Relaxed structures from a DFT study of interstitial F in amorphous In-Ga-Zn oxide (In:Ga:Zn = 2:1:1)

They can include metastable forms and reference structures, such as a clean host or a free molecule. Learned potentials proposed many of the starting structures, and made any amorphous part.

A periodic cell (FGa18In36O99Zn18, charge -1), relaxed in r2SCAN:
172
Lattice="13.0015 0 0 0 13.0015 0 0 0 13.0015" pbc="T T T"
O 0.479 0.409 0.027
O 3.191 1.661 0.041
O 12.095 6.344 0.074
Zn 7.259 2.834 0.181
In 2.766 3.655 0.216
O 0.739 4.153 0.284
Ga 2.173 12.642 0.407
In 9.551 12.662 0.447
O 7.832 6.286 0.46
O 6.61 0.956 0.595
In 1.127 6.388 0.623
O 11.249 11.427 0.55
Ga 7.806 8.134 0.729
In 3.839 8.603 0.738
O 9.581 8.716 0.672
O 4.426 10.621 0.762
O 5.695 3.972 0.856
Ga 9.242 5.201 0.955
O 3.164 5.564 0.988
O 5.443 7.367 1.048
Zn 4.731 1.34 1.147
O 1.887 8.27 1.231
O 11.352 3.607 1.331
O 1.131 11.267 1.394
Ga 10 2.428 1.499
O 8.485 3.6 1.68
O 12.119 8.668 1.722
Ga 0.778 9.522 1.916
In 12.514 12.669 1.851
O 3.275 12.992 1.884
O 10.57 0.754 2.097
In 10.436 9.946 2.127
O 8.885 11.472 2.053
O 2.449 3.247 2.319
In 0.191 3.559 2.359
O 10.029 5.959 2.424
O 7.303 8.792 2.429
Zn 6.897 0.696 2.626
O 0.98 5.65 2.699
In 4.192 11.288 2.745
O 0.377 1.417 2.758
Ga 2.903 5.021 2.813
Zn 7.281 10.661 2.759
O 5.471 2.042 2.858
In 6.188 4.037 2.922
Zn 11.333 7.29 2.904
Zn 2.41 1.415 2.99
O 4.143 9.069 3.109
In 5.652 7.565 3.157
O 6.079 12.016 3.271
O 4.655 5.601 3.449
O 11.53 11.356 3.388
O 7.367 5.601 3.713
O 8.327 1.096 3.843
O 10.055 8.644 3.827
O 0.895 9.47 3.775
Ga 9.182 5.303 3.906
In 9.7 12.456 3.857
O 9.953 3.691 4.364
O 3.218 1.055 4.642
O 0.69 12.368 4.551
O 12.891 3.428 4.657
O 2.474 4.645 4.659
In 0.959 6.28 4.736
O 11.913 6.544 4.705
Zn 8.326 9.097 4.699
Ga 12.869 10.719 4.704
O 8.269 11.081 4.714
O 3.492 11.303 4.686
In 12.688 1.226 4.787
Zn 5.001 1.684 4.762
In 2.759 9.365 4.87
Ga 9.326 2.095 5.046
O 10.708 0.838 5.149
O 5.881 3.532 5.082
O 6.556 8.019 5.086
O 2.625 7.324 5.211
Zn 11.463 4.561 5.376
In 4.359 4.946 5.529
Zn 6.684 11.905 5.48
Ga 2.373 12.61 5.488
O 9.377 6.181 5.572
Zn 7.374 6.338 5.621
In 10.744 8.021 5.834
O 5.897 0.518 6.03
O 11.797 9.888 5.963
O 1.184 1.336 6.22
In 1.492 3.45 6.258
O 1.494 10.64 6.347
O 8.884 8.751 6.577
O 8.639 2.358 6.698
Zn 6.957 3.339 6.678
O 3.595 3.36 6.74
O 0.997 5.523 6.757
O 3.781 9.071 6.798
In 5.801 8.731 6.923
O 4.741 6.302 7.064
O 7.364 5.249 7.231
F 0.692 8.06 7.242
O 6.674 10.638 7.159
O 11.276 4.579 7.301
In 2.728 7.091 7.342
O 3.039 12.644 7.4
In 12.894 10.305 7.739
In 4.945 0.72 7.837
In 9.395 5.524 7.799
In 8.967 10.34 7.824
O 10.8 7.165 7.914
In 2.949 10.588 7.996
O 9.456 12.301 8.098
O 12.645 12.46 8.056
O 0.5 2.844 8.239
In 1.282 0.814 8.25
In 8.273 1.054 8.34
O 6.418 2.331 8.257
In 12.708 6.059 8.313
Ga 3.75 3.618 8.527
O 10.997 10.047 8.742
O 2.503 4.957 8.828
O 3.454 1.801 8.922
In 11.484 3.204 8.929
In 6.1 6.016 8.859
O 6.115 8.071 8.865
Ga 11.077 12.672 8.97
O 6.489 12.791 8.977
O 10.43 1.432 9.091
Ga 6.285 10.97 9.101
O 2.954 7.661 9.326
O 1.345 10.235 9.274
O 4.55 10.422 9.302
O 9.582 4.114 9.422
Ga 11.093 8.332 9.409
O 5.192 4.259 9.463
O 7.856 10.053 9.624
O 8.072 6.288 9.746
O 12.754 7.621 9.692
Zn 1.239 3.672 9.898
Ga 6.393 2.905 10.103
O 12.563 4.712 10.054
Zn 4.606 8.507 10.105
O 1.243 1.252 10.346
O 7.978 1.72 10.366
Zn 8.025 8.134 10.389
In 3.166 5.841 10.604
In 1.402 8.62 10.641
Ga 8.707 4.917 10.824
O 10.009 8.095 10.832
O 11.656 12.596 10.8
In 3.291 1.385 10.999
Zn 9.804 1.888 11.034
O 5.097 6.517 11.016
O 5.357 1.715 11.076
O 2.793 3.712 11.123
O 11.696 2.455 11.323
O 5.928 11.385 11.31
Ga 12.792 0.968 11.425
In 6.81 0.272 11.492
O 7.164 4.064 11.471
O 3.548 9.217 11.65
O 1.789 6.841 11.711
Zn 7.711 10.446 11.668
Zn 12.122 11.083 11.835
O 8.546 12.105 11.785
O 3.031 12.301 11.788
O 12.802 9.38 11.879
Ga 4.259 10.929 11.906
O 7.184 8.712 12.094
In 11.954 4.409 12.218
O 9.861 4.847 12.244
In 11.252 8.114 12.55
In 5.875 5.733 12.78
O 9.271 1.711 12.914

A periodic cell (FGa18In36O99Zn18, charge -1), relaxed in HSE06:
172
Lattice="13.0015 0 0 0 13.0015 0 0 0 13.0015" pbc="T T T"
O 0.48 0.417 0.027
O 3.211 1.688 0.034
O 12.122 6.353 0.053
Zn 7.239 2.872 0.192
In 2.733 3.653 0.213
O 0.73 4.169 0.282
Ga 2.161 12.63 0.414
In 9.567 12.634 0.435
O 7.812 6.297 0.49
O 11.26 11.42 0.544
O 6.61 0.997 0.598
In 1.135 6.388 0.625
Ga 7.843 8.144 0.743
In 3.807 8.616 0.699
O 9.618 8.689 0.695
O 4.353 10.625 0.774
O 5.72 4.024 0.888
Ga 9.222 5.201 0.956
O 3.152 5.539 0.993
O 5.375 7.38 1.068
Zn 4.726 1.351 1.158
O 1.884 8.269 1.243
O 11.382 3.582 1.319
Ga 10.027 2.409 1.447
O 1.109 11.272 1.388
O 8.525 3.574 1.635
O 12.129 8.67 1.733
In 12.502 12.677 1.837
Ga 0.781 9.527 1.925
O 3.264 12.998 1.879
O 8.912 11.454 2.039
O 10.571 0.741 2.082
In 10.457 9.942 2.131
O 2.424 3.246 2.319
In 0.194 3.558 2.363
O 10.034 5.932 2.425
O 7.282 8.798 2.414
Zn 6.888 0.716 2.635
O 0.98 5.649 2.704
O 0.357 1.407 2.765
Ga 2.893 5.018 2.813
Zn 7.296 10.675 2.751
In 4.18 11.297 2.752
O 5.462 2.061 2.869
Zn 11.317 7.286 2.909
Zn 2.388 1.408 2.991
In 6.143 4.056 2.952
O 4.133 9.099 3.148
In 5.616 7.611 3.155
O 6.065 12.02 3.231
O 11.533 11.364 3.38
O 4.646 5.623 3.465
O 7.391 5.537 3.727
O 8.336 1.085 3.836
O 10.066 8.651 3.83
O 0.905 9.506 3.775
In 9.702 12.459 3.832
Ga 9.2 5.277 3.913
O 9.959 3.677 4.401
O 12.898 3.428 4.65
O 0.675 12.377 4.604
O 3.18 1.069 4.654
O 2.473 4.653 4.658
In 0.962 6.267 4.741
O 11.926 6.55 4.712
Zn 8.343 9.114 4.722
Ga 12.858 10.73 4.696
O 8.255 11.092 4.674
O 3.473 11.317 4.681
In 12.686 1.233 4.791
Zn 4.969 1.689 4.771
In 2.747 9.381 4.881
Ga 9.329 2.074 5.047
O 10.713 0.825 5.129
O 5.848 3.541 5.104
O 6.567 8.003 5.08
O 2.589 7.347 5.228
Zn 11.475 4.556 5.387
In 4.338 4.949 5.539
Zn 6.672 11.899 5.476
Ga 2.368 12.613 5.499
O 9.392 6.18 5.569
Zn 7.388 6.316 5.601
In 10.764 8.021 5.833
O 5.85 0.498 6.022
O 11.821 9.88 5.963
O 1.152 1.367 6.238
In 1.485 3.453 6.265
O 1.51 10.634 6.366
O 8.936 8.778 6.577
O 8.609 2.302 6.686
Zn 6.956 3.335 6.686
O 3.568 3.382 6.753
O 0.99 5.509 6.758
O 3.78 9.08 6.796
In 5.782 8.7 6.899
O 4.731 6.305 7.051
O 6.676 10.593 7.112
O 7.382 5.252 7.237
O 11.277 4.569 7.312
In 2.731 7.111 7.34
F 0.693 8.044 7.255
O 3.021 12.657 7.409
In 12.907 10.317 7.733
In 4.94 0.724 7.84
In 9.408 5.521 7.794
O 10.808 7.149 7.915
In 9.018 10.32 7.862
In 2.953 10.598 7.995
O 9.468 12.285 8.128
O 12.657 12.459 8.072
In 1.278 0.828 8.252
In 8.261 1.027 8.337
O 6.415 2.315 8.256
O 0.495 2.845 8.264
In 12.71 6.039 8.308
Ga 3.752 3.626 8.536
O 11.027 10.014 8.738
O 2.513 4.965 8.846
O 6.088 8.053 8.833
O 3.468 1.809 8.929
In 11.489 3.214 8.947
In 6.113 6.014 8.859
O 6.491 12.765 8.915
Ga 6.296 10.952 9.005
Ga 11.091 12.697 8.969
O 10.436 1.444 9.074
O 2.951 7.655 9.322
O 1.355 10.214 9.261
O 4.569 10.434 9.271
O 9.592 4.132 9.419
O 5.217 4.258 9.439
Ga 11.123 8.306 9.41
O 7.837 10.036 9.604
O 12.771 7.584 9.688
O 8.063 6.286 9.765
Zn 1.241 3.689 9.902
Ga 6.397 2.888 10.095
O 12.561 4.72 10.058
Zn 4.597 8.525 10.076
O 1.26 1.23 10.346
O 7.976 1.685 10.348
Zn 8.065 8.12 10.43
In 3.169 5.85 10.611
In 1.394 8.607 10.621
Ga 8.706 4.907 10.824
O 10.041 8.098 10.834
O 11.664 12.61 10.797
In 3.295 1.392 11.002
Zn 9.814 1.853 11.012
O 5.093 6.493 11.036
O 5.36 1.695 11.055
O 2.792 3.726 11.129
O 11.714 2.466 11.309
O 5.901 11.43 11.347
Ga 12.805 0.979 11.422
In 6.817 0.285 11.528
O 7.181 4.031 11.46
O 3.565 9.239 11.632
Zn 7.641 10.458 11.634
O 1.834 6.876 11.735
O 12.791 9.374 11.843
Zn 12.129 11.088 11.829
O 8.522 12.094 11.807
O 3.018 12.317 11.797
Ga 4.245 10.952 11.919
O 7.213 8.707 12.114
In 11.947 4.415 12.223
O 9.861 4.879 12.246
In 11.271 8.113 12.551
In 5.853 5.773 12.816
O 9.325 1.657 12.883
